Relaxed structures from a DFT study of Ta on Ru's site at the coherent twin boundary on (10-11) in Ru (P63/mmc)

They can include metastable forms and reference structures, such as a clean host or a free molecule. Learned potentials proposed many of the starting structures, and made any amorphous part.

A guest at one site (Ru251Ta), relaxed in r2SCAN:
252
Lattice="0 -9.7272 0 9.465 4.8636 0 0 0 37.0777" pbc="T T T"
Ru 0 -4.649 0.797
Ru 2.704 -4.649 0.797
Ru 5.409 -4.648 0.798
Ru 8.113 -4.647 0.798
Ru 1.352 0.217 0.798
Ru 4.056 0.217 0.798
Ru 6.76 0.216 0.798
Ru 0.001 -7.268 1.139
Ru 2.704 -7.268 1.139
Ru 1.352 -2.404 1.137
Ru 4.056 -2.403 1.139
Ru 6.762 -2.402 1.136
Ru 5.407 2.461 1.136
Ru 8.113 2.46 1.139
Ru 1.352 -5.772 2.848
Ru 4.057 -5.772 2.842
Ru 6.759 -5.774 2.846
Ru 0 -0.909 2.84
Ru 2.704 -0.909 2.84
Ru 5.411 -0.91 2.846
Ru 8.113 -0.909 2.842
Ru 1.352 -8.396 3.192
Ru 2.706 -3.529 3.188
Ru 5.407 -3.531 3.193
Ru 8.11 -3.531 3.19
Ru 4.059 1.333 3.19
Ru 6.763 1.333 3.193
Ru 9.463 1.335 3.188
Ru 2.707 -6.912 4.909
Ru 5.409 -6.907 4.913
Ru 1.352 -2.044 4.915
Ru 4.056 -2.043 4.907
Ru 6.76 -2.043 4.913
Ru 9.462 -2.048 4.909
Ru 8.113 2.821 4.907
Ru 1.352 -4.659 5.244
Ru 4.055 -4.654 5.23
Ru 6.766 -4.659 5.234
Ru 9.453 -4.674 5.226
Ru 2.716 0.19 5.226
Ru 5.404 0.204 5.234
Ru 8.114 0.21 5.23
Ru 1.352 -8.044 6.91
Ru 0 -3.163 6.938
Ru 2.705 -3.163 6.938
Ru 5.41 -3.169 6.933
Ru 8.116 -3.166 6.937
Ru 4.053 1.698 6.937
Ru 6.76 1.695 6.933
Ru 2.743 -5.729 7.296
Ru 5.414 -5.749 7.326
Ru 1.352 -0.88 7.34
Ru 4.057 -0.884 7.313
Ru 6.755 -0.886 7.326
Ru 9.427 -0.866 7.296
Ru 8.112 3.979 7.313
Ta 1.352 -6.953 9.217
Ru 4.082 -6.941 9.217
Ru 1.352 -4.276 9.217
Ru 4.05 -4.334 9.217
Ru 6.757 -4.322 9.217
Ru 9.448 -4.345 9.217
Ru 2.718 -2.084 9.217
Ru 5.392 -2.082 9.217
Ru 8.088 -2.077 9.217
Ru 2.722 0.518 9.217
Ru 5.412 0.541 9.217
Ru 8.119 0.53 9.217
Ru 6.777 2.781 9.217
Ru 9.451 2.779 9.217
Ru 2.743 -5.729 11.138
Ru 5.414 -5.749 11.107
Ru 1.352 -0.88 11.094
Ru 4.057 -0.884 11.121
Ru 6.755 -0.886 11.107
Ru 9.427 -0.866 11.138
Ru 8.112 3.979 11.121
Ru 1.352 -8.044 11.524
Ru 0 -3.163 11.496
Ru 2.705 -3.163 11.496
Ru 5.41 -3.169 11.5
Ru 8.116 -3.166 11.496
Ru 4.053 1.698 11.496
Ru 6.76 1.695 11.5
Ru 1.352 -4.659 13.189
Ru 4.055 -4.654 13.204
Ru 6.766 -4.659 13.199
Ru 9.453 -4.674 13.208
Ru 2.716 0.19 13.208
Ru 5.404 0.204 13.199
Ru 8.114 0.21 13.204
Ru 2.707 -6.912 13.524
Ru 5.409 -6.907 13.52
Ru 1.352 -2.044 13.519
Ru 4.056 -2.043 13.526
Ru 6.76 -2.043 13.52
Ru 9.462 -2.048 13.524
Ru 8.113 2.821 13.526
Ru 1.352 -8.396 15.241
Ru 2.706 -3.529 15.245
Ru 5.407 -3.531 15.24
Ru 8.11 -3.531 15.243
Ru 4.059 1.333 15.243
Ru 6.763 1.333 15.24
Ru 9.463 1.335 15.245
Ru 1.352 -5.772 15.585
Ru 4.057 -5.772 15.591
Ru 6.759 -5.774 15.587
Ru 0 -0.909 15.593
Ru 2.704 -0.909 15.593
Ru 5.411 -0.91 15.587
Ru 8.113 -0.909 15.591
Ru 0.001 -7.268 17.294
Ru 2.704 -7.268 17.294
Ru 1.352 -2.404 17.296
Ru 4.056 -2.403 17.294
Ru 6.762 -2.402 17.297
Ru 5.407 2.461 17.297
Ru 8.113 2.46 17.294
Ru 0 -4.649 17.637
Ru 2.704 -4.649 17.637
Ru 5.409 -4.648 17.635
Ru 8.113 -4.647 17.636
Ru 1.352 0.217 17.635
Ru 4.056 0.217 17.636
Ru 6.76 0.216 17.635
Ru 1.352 -6.138 19.349
Ru 4.058 -6.138 19.347
Ru 6.761 -6.138 19.349
Ru 0 -1.275 19.349
Ru 2.704 -1.275 19.349
Ru 5.408 -1.274 19.349
Ru 8.112 -1.275 19.347
Ru 0 -8.383 19.69
Ru 1.352 -3.519 19.69
Ru 4.056 -3.519 19.689
Ru 6.76 -3.518 19.69
Ru 2.705 1.345 19.69
Ru 5.409 1.345 19.69
Ru 8.113 1.344 19.689
Ru 0 -5.013 21.396
Ru 2.704 -5.013 21.396
Ru 5.408 -5.013 21.396
Ru 8.113 -5.014 21.395
Ru 4.057 -0.15 21.395
Ru 1.352 -0.15 21.396
Ru 6.761 -0.15 21.396
Ru 1.352 -7.255 21.742
Ru 4.056 -7.255 21.741
Ru 0 -2.392 21.742
Ru 2.704 -2.392 21.742
Ru 5.408 -2.392 21.742
Ru 8.113 -2.392 21.741
Ru 6.761 2.472 21.742
Ru 0 -8.741 23.461
Ru 1.352 -3.878 23.461
Ru 4.057 -3.878 23.461
Ru 6.761 -3.878 23.461
Ru 2.704 0.986 23.461
Ru 5.409 0.986 23.461
Ru 8.113 0.986 23.461
Ru 0 -6.124 23.782
Ru 2.704 -6.124 23.782
Ru 5.409 -6.124 23.782
Ru 1.352 -1.26 23.782
Ru 4.057 -1.26 23.782
Ru 6.761 -1.261 23.782
Ru 8.113 3.603 23.782
Ru 1.352 -7.614 25.48
Ru 4.056 -7.614 25.48
Ru 0 -2.75 25.48
Ru 2.704 -2.75 25.48
Ru 5.409 -2.75 25.48
Ru 8.113 -2.75 25.48
Ru 6.761 2.113 25.48
Ru 1.352 -5.036 25.87
Ru 4.056 -5.036 25.87
Ru 6.761 -5.036 25.87
Ru 0 -0.172 25.87
Ru 2.704 -0.172 25.87
Ru 5.408 -0.172 25.87
Ru 8.113 -0.172 25.87
Ru 1.352 -8.706 27.756
Ru 0 -6.466 27.756
Ru 2.704 -6.466 27.756
Ru 5.409 -6.466 27.756
Ru 0 -3.842 27.756
Ru 2.705 -3.842 27.756
Ru 5.408 -3.842 27.756
Ru 8.113 -3.842 27.756
Ru 1.352 -1.602 27.756
Ru 4.056 -1.602 27.756
Ru 6.761 -1.602 27.756
Ru 4.056 1.022 27.756
Ru 6.761 1.022 27.756
Ru 8.113 3.262 27.756
Ru 1.352 -5.036 29.641
Ru 4.056 -5.036 29.641
Ru 6.761 -5.036 29.641
Ru 0 -0.172 29.641
Ru 2.704 -0.172 29.641
Ru 5.408 -0.172 29.641
Ru 8.113 -0.172 29.641
Ru 1.352 -7.614 30.031
Ru 4.056 -7.614 30.031
Ru 0 -2.75 30.031
Ru 2.704 -2.75 30.031
Ru 5.409 -2.75 30.031
Ru 8.113 -2.75 30.031
Ru 6.761 2.113 30.031
Ru 0 -6.124 31.729
Ru 2.704 -6.124 31.729
Ru 5.409 -6.124 31.729
Ru 1.352 -1.26 31.729
Ru 4.057 -1.26 31.729
Ru 6.761 -1.261 31.729
Ru 8.113 3.603 31.729
Ru 0 -8.741 32.05
Ru 1.352 -3.878 32.05
Ru 4.057 -3.878 32.05
Ru 6.761 -3.878 32.05
Ru 2.704 0.986 32.05
Ru 5.409 0.986 32.05
Ru 8.113 0.986 32.05
Ru 1.352 -7.255 33.769
Ru 4.056 -7.255 33.77
Ru 0 -2.392 33.769
Ru 2.704 -2.392 33.769
Ru 5.408 -2.392 33.769
Ru 8.113 -2.392 33.77
Ru 6.761 2.472 33.769
Ru 0 -5.013 34.116
Ru 2.704 -5.013 34.116
Ru 5.408 -5.013 34.115
Ru 8.113 -5.014 34.116
Ru 4.057 -0.15 34.116
Ru 1.352 -0.15 34.115
Ru 6.761 -0.15 34.115
Ru 0 -8.383 35.821
Ru 1.352 -3.519 35.821
Ru 4.056 -3.519 35.822
Ru 6.76 -3.518 35.821
Ru 2.705 1.345 35.821
Ru 5.409 1.345 35.821
Ru 8.113 1.344 35.822
Ru 1.352 -6.138 36.162
Ru 4.058 -6.138 36.164
Ru 6.761 -6.138 36.162
Ru 0 -1.275 36.163
Ru 2.704 -1.275 36.163
Ru 5.408 -1.274 36.162
Ru 8.112 -1.275 36.164

A guest at one site (Ru251Ta), relaxed in r2SCAN:
252
Lattice="0 -9.7272 0 9.465 4.8636 0 0 0 37.0777" pbc="T T T"
Ru 0 -4.648 0.797
Ru 2.704 -4.648 0.797
Ru 5.409 -4.648 0.797
Ru 8.114 -4.647 0.796
Ru 1.352 0.216 0.798
Ru 4.056 0.216 0.798
Ru 6.76 0.216 0.796
Ru 0 -7.267 1.139
Ru 2.704 -7.266 1.139
Ru 1.352 -2.403 1.138
Ru 4.056 -2.403 1.138
Ru 6.762 -2.404 1.138
Ru 5.408 2.46 1.139
Ru 8.112 2.46 1.138
Ru 1.352 -5.772 2.842
Ru 4.056 -5.772 2.842
Ru 6.76 -5.775 2.849
Ru 2.704 -0.906 2.847
Ru 5.41 -0.909 2.843
Ru 8.114 -0.911 2.849
Ru 9.464 3.954 2.843
Ru 1.352 -8.394 3.192
Ru -0.001 -3.532 3.189
Ru 2.704 -3.53 3.192
Ru 5.409 -3.532 3.189
Ru 8.109 -3.531 3.19
Ru 4.057 1.333 3.192
Ru 6.764 1.333 3.19
Ru 2.704 -6.903 4.917
Ru 5.415 -6.905 4.908
Ru 1.353 -2.049 4.9
Ru 4.055 -2.049 4.9
Ru 6.758 -2.046 4.91
Ru 9.458 -2.042 4.908
Ru 8.116 2.818 4.91
Ru 0.001 -9.523 5.231
Ru 1.35 -4.661 5.233
Ru 4.059 -4.661 5.233
Ru 6.766 -4.659 5.235
Ru 2.704 0.204 5.238
Ru 5.408 0.205 5.231
Ru 8.107 0.205 5.235
Ru 1.351 -8.025 6.924
Ru 2.704 -3.157 6.927
Ru 5.41 -3.178 6.942
Ru 8.117 -3.17 6.941
Ru 4.057 1.702 6.924
Ru 6.756 1.694 6.941
Ru 9.463 1.686 6.942
Ru 2.704 -5.753 7.333
Ru -0.001 -5.745 7.319
Ru 5.409 -5.745 7.319
Ru 1.336 -0.903 7.298
Ru 4.073 -0.903 7.298
Ru 6.762 -0.887 7.324
Ru 8.111 3.977 7.324
Ru 1.344 -6.921 9.217
Ru 4.065 -6.921 9.217
Ru 1.326 -4.312 9.217
Ru 4.082 -4.312 9.217
Ru 6.744 -4.309 9.217
Ru 9.434 -4.319 9.217
Ru 0.007 -2.063 9.217
Ru 2.704 -2.118 9.217
Ru 5.401 -2.063 9.217
Ru 8.11 -2.07 9.217
Ta 2.704 0.539 9.217
Ru 5.439 0.545 9.217
Ru 8.129 0.555 9.217
Ru 6.763 2.794 9.217
Ru 2.704 -5.753 11.101
Ru -0.001 -5.745 11.115
Ru 5.409 -5.745 11.115
Ru 1.336 -0.903 11.136
Ru 4.073 -0.903 11.136
Ru 6.762 -0.887 11.11
Ru 8.111 3.977 11.11
Ru 1.351 -8.025 11.51
Ru 2.704 -3.157 11.507
Ru 5.41 -3.178 11.492
Ru 8.117 -3.17 11.493
Ru 4.057 1.702 11.51
Ru 6.756 1.694 11.493
Ru 9.463 1.686 11.492
Ru 0.001 -9.523 13.202
Ru 1.35 -4.661 13.201
Ru 4.059 -4.661 13.201
Ru 6.766 -4.659 13.199
Ru 2.704 0.204 13.196
Ru 5.408 0.205 13.202
Ru 8.107 0.205 13.199
Ru 2.704 -6.903 13.517
Ru 5.415 -6.905 13.525
Ru 1.353 -2.049 13.533
Ru 4.055 -2.049 13.533
Ru 6.758 -2.046 13.524
Ru 9.458 -2.042 13.525
Ru 8.116 2.818 13.524
Ru 1.352 -8.394 15.242
Ru -0.001 -3.532 15.244
Ru 2.704 -3.53 15.242
Ru 5.409 -3.532 15.244
Ru 8.109 -3.531 15.244
Ru 4.057 1.333 15.242
Ru 6.764 1.333 15.244
Ru 1.352 -5.772 15.591
Ru 4.056 -5.772 15.591
Ru 6.76 -5.775 15.585
Ru 2.704 -0.906 15.586
Ru 5.41 -0.909 15.59
Ru 8.114 -0.911 15.585
Ru 9.464 3.954 15.59
Ru 0 -7.267 17.295
Ru 2.704 -7.266 17.294
Ru 1.352 -2.403 17.295
Ru 4.056 -2.403 17.295
Ru 6.762 -2.404 17.295
Ru 5.408 2.46 17.295
Ru 8.112 2.46 17.295
Ru 0 -4.648 17.636
Ru 2.704 -4.648 17.637
Ru 5.409 -4.648 17.636
Ru 8.114 -4.647 17.637
Ru 1.352 0.216 17.635
Ru 4.056 0.216 17.635
Ru 6.76 0.216 17.637
Ru 1.352 -6.139 19.348
Ru 4.057 -6.139 19.348
Ru 6.761 -6.137 19.349
Ru 0.001 -1.275 19.348
Ru 2.704 -1.274 19.347
Ru 5.408 -1.275 19.348
Ru 8.113 -1.274 19.349
Ru -0.001 -8.383 19.688
Ru 1.352 -3.519 19.689
Ru 4.056 -3.519 19.689
Ru 6.76 -3.519 19.69
Ru 2.704 1.344 19.69
Ru 5.409 1.344 19.688
Ru 8.114 1.345 19.69
Ru 0 -5.014 21.396
Ru 2.704 -5.013 21.395
Ru 5.408 -5.014 21.396
Ru 8.113 -5.014 21.395
Ru 6.761 -0.15 21.395
Ru 1.352 -0.15 21.395
Ru 4.057 -0.15 21.395
Ru 1.353 -7.256 21.742
Ru 4.056 -7.256 21.742
Ru 0 -2.392 21.741
Ru 2.704 -2.392 21.742
Ru 5.409 -2.392 21.741
Ru 8.113 -2.392 21.742
Ru 6.76 2.472 21.742
Ru 0 -8.742 23.461
Ru 1.352 -3.878 23.461
Ru 4.057 -3.878 23.461
Ru 6.761 -3.878 23.461
Ru 2.704 0.986 23.461
Ru 5.408 0.985 23.461
Ru 8.113 0.986 23.461
Ru 0 -6.124 23.782
Ru 2.704 -6.124 23.782
Ru 5.409 -6.124 23.782
Ru 1.352 -1.261 23.782
Ru 4.056 -1.261 23.782
Ru 6.761 -1.261 23.782
Ru 8.113 3.603 23.782
Ru 1.352 -7.614 25.48
Ru 4.057 -7.614 25.48
Ru 0 -2.751 25.48
Ru 2.704 -2.75 25.48
Ru 5.408 -2.751 25.48
Ru 8.113 -2.75 25.48
Ru 6.761 2.113 25.48
Ru 1.352 -5.036 25.87
Ru 4.056 -5.036 25.87
Ru 6.761 -5.036 25.87
Ru 0 -0.173 25.87
Ru 2.704 -0.173 25.87
Ru 5.409 -0.173 25.87
Ru 8.113 -0.172 25.87
Ru 1.352 -8.706 27.756
Ru 0 -6.466 27.756
Ru 2.704 -6.466 27.756
Ru 5.408 -6.466 27.756
Ru 0 -3.842 27.756
Ru 2.704 -3.842 27.756
Ru 5.408 -3.842 27.756
Ru 8.113 -3.842 27.756
Ru 1.352 -1.602 27.756
Ru 4.056 -1.602 27.756
Ru 6.761 -1.602 27.756
Ru 4.056 1.021 27.756
Ru 6.761 1.021 27.756
Ru 8.112 3.261 27.756
Ru 1.352 -5.036 29.641
Ru 4.056 -5.036 29.641
Ru 6.761 -5.036 29.641
Ru 0 -0.173 29.641
Ru 2.704 -0.173 29.641
Ru 5.409 -0.173 29.641
Ru 8.113 -0.172 29.641
Ru 1.352 -7.614 30.031
Ru 4.057 -7.614 30.031
Ru 0 -2.751 30.031
Ru 2.704 -2.75 30.031
Ru 5.408 -2.751 30.031
Ru 8.113 -2.75 30.031
Ru 6.761 2.113 30.031
Ru 0 -6.124 31.729
Ru 2.704 -6.124 31.729
Ru 5.409 -6.124 31.729
Ru 1.352 -1.261 31.729
Ru 4.056 -1.261 31.729
Ru 6.761 -1.261 31.729
Ru 8.113 3.603 31.729
Ru 0 -8.742 32.05
Ru 1.352 -3.878 32.05
Ru 4.057 -3.878 32.05
Ru 6.761 -3.878 32.05
Ru 2.704 0.986 32.05
Ru 5.408 0.985 32.05
Ru 8.113 0.986 32.05
Ru 1.353 -7.256 33.769
Ru 4.056 -7.256 33.769
Ru 0 -2.392 33.77
Ru 2.704 -2.392 33.77
Ru 5.409 -2.392 33.77
Ru 8.113 -2.392 33.769
Ru 6.76 2.472 33.769
Ru 0 -5.014 34.116
Ru 2.704 -5.013 34.116
Ru 5.408 -5.014 34.116
Ru 8.113 -5.014 34.116
Ru 6.761 -0.15 34.116
Ru 1.352 -0.15 34.116
Ru 4.057 -0.15 34.116
Ru -0.001 -8.383 35.823
Ru 1.352 -3.519 35.822
Ru 4.056 -3.519 35.822
Ru 6.76 -3.519 35.821
Ru 2.704 1.344 35.821
Ru 5.409 1.344 35.823
Ru 8.114 1.345 35.821
Ru 1.352 -6.139 36.163
Ru 4.057 -6.139 36.163
Ru 6.761 -6.137 36.163
Ru 0.001 -1.275 36.163
Ru 2.704 -1.274 36.164
Ru 5.408 -1.275 36.163
Ru 8.113 -1.274 36.163

A guest at one site (Ru251Ta), relaxed in r2SCAN:
252
Lattice="0 -9.7272 0 9.465 4.8636 0 0 0 37.0777" pbc="T T T"
Ru 0 -4.647 0.794
Ru 2.704 -4.648 0.8
Ru 5.409 -4.647 0.794
Ru 8.112 -4.649 0.797
Ru 1.352 0.215 0.794
Ru 4.056 0.215 0.794
Ru 6.762 0.214 0.797
Ru 2.704 -7.267 1.138
Ru 1.351 -2.403 1.136
Ru 4.058 -2.403 1.136
Ru 6.759 -2.403 1.14
Ru 9.463 -2.402 1.136
Ru 5.411 2.461 1.136
Ru 8.115 2.46 1.14
Ru 1.35 -5.775 2.842
Ru 4.058 -5.775 2.842
Ru 6.761 -5.769 2.846
Ru 0 -0.904 2.842
Ru 2.704 -0.907 2.848
Ru 5.409 -0.904 2.842
Ru 8.113 -0.906 2.846
Ru 1.344 -8.402 3.187
Ru 2.704 -3.524 3.196
Ru 5.41 -3.524 3.183
Ru 8.117 -3.528 3.192
Ru 4.064 1.325 3.187
Ru 6.757 1.336 3.192
Ru 9.463 1.339 3.183
Ru 0.004 -6.91 4.92
Ru 2.704 -6.919 4.895
Ru 5.405 -6.91 4.92
Ru 1.35 -2.037 4.913
Ru 4.059 -2.037 4.913
Ru 6.761 -2.046 4.914
Ru 8.113 2.817 4.914
Ru 1.329 -4.653 5.22
Ru 4.079 -4.653 5.22
Ru 6.756 -4.662 5.236
Ru 9.461 -4.663 5.222
Ru 2.704 0.218 5.249
Ru 5.412 0.2 5.222
Ru 8.117 0.202 5.236
Ru 1.331 -8.053 6.943
Ru 0.002 -3.173 6.94
Ru 5.406 -3.173 6.94
Ru 8.107 -3.172 6.937
Ru 2.704 -3.118 6.932
Ru 4.077 1.674 6.943
Ru 6.766 1.692 6.937
Ta 2.704 -5.707 7.313
Ru 5.44 -5.745 7.318
Ru 1.337 -0.883 7.337
Ru 4.071 -0.883 7.337
Ru 6.751 -0.885 7.331
Ru 9.433 -0.881 7.318
Ru 8.123 3.979 7.331
Ru 0.001 -9.189 9.218
Ru 1.347 -6.953 9.235
Ru 4.062 -6.953 9.235
Ru 6.76 -4.32 9.221
Ru 2.704 -2.071 9.223
Ru 5.415 -2.076 9.219
Ru 8.112 -2.083 9.22
Ru 5.408 0.538 9.218
Ru 8.113 0.544 9.221
Ru 2.704 0.556 9.223
Ru 6.762 2.78 9.22
Ru 9.459 2.788 9.219
Ru 1.349 -4.3 9.267
Ru 4.06 -4.3 9.267
Ru 2.704 -5.746 11.101
Ru 5.413 -5.749 11.113
Ru 1.353 -0.889 11.111
Ru 4.055 -0.889 11.111
Ru 6.764 -0.889 11.113
Ru 9.461 -0.885 11.113
Ru 8.11 3.974 11.113
Ru 1.354 -8.041 11.511
Ru 2.704 -3.169 11.493
Ru 5.413 -3.169 11.502
Ru 8.115 -3.173 11.502
Ru 4.055 1.686 11.511
Ru 6.759 1.69 11.502
Ru 9.461 1.694 11.502
Ru 1.352 -4.662 13.2
Ru 4.056 -4.662 13.2
Ru 6.762 -4.664 13.201
Ru 9.462 -4.663 13.202
Ru 2.704 0.205 13.197
Ru 5.412 0.201 13.202
Ru 8.112 0.2 13.201
Ru 0 -6.909 13.523
Ru 2.704 -6.907 13.52
Ru 5.409 -6.909 13.523
Ru 1.352 -2.042 13.524
Ru 4.057 -2.042 13.524
Ru 6.76 -2.047 13.52
Ru 8.113 2.816 13.52
Ru 1.352 -8.394 15.241
Ru 0.001 -3.531 15.241
Ru 2.704 -3.53 15.24
Ru 5.408 -3.531 15.241
Ru 8.112 -3.531 15.242
Ru 4.057 1.333 15.241
Ru 6.761 1.332 15.242
Ru 1.352 -5.774 15.588
Ru 4.056 -5.774 15.588
Ru 6.76 -5.772 15.589
Ru 0 -0.909 15.587
Ru 2.704 -0.908 15.586
Ru 5.409 -0.909 15.587
Ru 8.113 -0.909 15.589
Ru 0 -7.268 17.294
Ru 2.704 -7.267 17.293
Ru 1.352 -2.405 17.294
Ru 4.057 -2.405 17.294
Ru 6.761 -2.404 17.293
Ru 5.408 2.46 17.294
Ru 8.113 2.46 17.293
Ru 0 -4.649 17.634
Ru 2.704 -4.648 17.635
Ru 5.409 -4.649 17.634
Ru 8.113 -4.649 17.635
Ru 1.352 0.215 17.635
Ru 4.056 0.215 17.635
Ru 6.76 0.215 17.635
Ru 1.352 -6.138 19.347
Ru 4.057 -6.138 19.347
Ru 6.761 -6.138 19.347
Ru 0.001 -1.275 19.347
Ru 2.704 -1.275 19.347
Ru 5.408 -1.275 19.347
Ru 8.113 -1.275 19.347
Ru 0 -8.383 19.688
Ru 1.352 -3.519 19.688
Ru 4.056 -3.519 19.688
Ru 6.76 -3.519 19.688
Ru 2.704 1.344 19.688
Ru 5.408 1.344 19.688
Ru 8.113 1.344 19.688
Ru 0 -5.014 21.394
Ru 2.704 -5.014 21.394
Ru 5.408 -5.014 21.394
Ru 8.113 -5.014 21.394
Ru 1.352 -0.151 21.394
Ru 4.057 -0.151 21.394
Ru 6.761 -0.15 21.394
Ru 1.352 -7.256 21.74
Ru 4.056 -7.256 21.74
Ru 0 -2.393 21.74
Ru 2.704 -2.393 21.74
Ru 5.409 -2.393 21.74
Ru 8.113 -2.392 21.741
Ru 6.761 2.471 21.741
Ru 0 -8.742 23.46
Ru 1.352 -3.878 23.46
Ru 4.056 -3.878 23.46
Ru 6.761 -3.878 23.46
Ru 2.704 0.986 23.46
Ru 5.408 0.985 23.46
Ru 8.113 0.986 23.46
Ru 0 -6.124 23.78
Ru 2.704 -6.124 23.781
Ru 5.409 -6.124 23.78
Ru 1.352 -1.261 23.781
Ru 4.056 -1.261 23.781
Ru 6.761 -1.261 23.781
Ru 8.113 3.603 23.781
Ru 1.352 -7.614 25.479
Ru 4.056 -7.614 25.479
Ru 0 -2.751 25.478
Ru 2.704 -2.751 25.479
Ru 5.408 -2.751 25.478
Ru 8.113 -2.75 25.479
Ru 6.761 2.113 25.479
Ru 1.352 -5.036 25.869
Ru 4.056 -5.036 25.869
Ru 6.761 -5.036 25.869
Ru 0 -0.173 25.869
Ru 2.704 -0.172 25.869
Ru 5.409 -0.173 25.869
Ru 8.113 -0.173 25.869
Ru 1.352 -8.706 27.754
Ru 0 -6.466 27.754
Ru 2.704 -6.466 27.755
Ru 5.408 -6.466 27.754
Ru 0 -3.842 27.754
Ru 2.704 -3.842 27.754
Ru 5.408 -3.842 27.754
Ru 8.113 -3.842 27.754
Ru 1.352 -1.602 27.754
Ru 4.056 -1.602 27.754
Ru 6.761 -1.602 27.754
Ru 4.057 1.022 27.754
Ru 6.761 1.021 27.754
Ru 8.113 3.262 27.754
Ru 1.352 -5.036 29.64
Ru 4.056 -5.036 29.64
Ru 6.761 -5.036 29.639
Ru 0 -0.172 29.64
Ru 2.704 -0.172 29.639
Ru 5.409 -0.172 29.64
Ru 8.113 -0.172 29.639
Ru 1.352 -7.614 30.03
Ru 4.056 -7.614 30.03
Ru 0 -2.751 30.03
Ru 2.704 -2.75 30.03
Ru 5.409 -2.751 30.03
Ru 8.113 -2.751 30.03
Ru 6.761 2.113 30.03
Ru 0 -6.124 31.728
Ru 2.704 -6.124 31.727
Ru 5.408 -6.124 31.728
Ru 1.352 -1.261 31.728
Ru 4.057 -1.261 31.728
Ru 6.761 -1.261 31.727
Ru 8.113 3.603 31.727
Ru 0 -8.742 32.049
Ru 1.352 -3.878 32.048
Ru 4.056 -3.878 32.048
Ru 6.761 -3.878 32.048
Ru 2.704 0.986 32.048
Ru 5.409 0.986 32.049
Ru 8.113 0.986 32.048
Ru 1.352 -7.256 33.768
Ru 4.057 -7.256 33.768
Ru 0 -2.392 33.768
Ru 2.704 -2.392 33.767
Ru 5.409 -2.392 33.768
Ru 8.113 -2.392 33.767
Ru 6.761 2.472 33.767
Ru -0.001 -5.014 34.115
Ru 2.704 -5.013 34.113
Ru 5.409 -5.014 34.115
Ru 8.113 -5.013 34.114
Ru 1.352 -0.15 34.115
Ru 4.057 -0.15 34.115
Ru 6.761 -0.15 34.114
Ru 0 -8.382 35.821
Ru 1.353 -3.52 35.82
Ru 4.056 -3.52 35.82
Ru 6.761 -3.519 35.821
Ru 2.704 1.345 35.82
Ru 5.409 1.345 35.821
Ru 8.112 1.345 35.821
Ru 1.352 -6.139 36.163
Ru 4.056 -6.139 36.163
Ru 6.759 -6.137 36.16
Ru 0 -1.275 36.162
Ru 2.704 -1.275 36.16
Ru 5.408 -1.275 36.162
Ru 8.114 -1.274 36.16
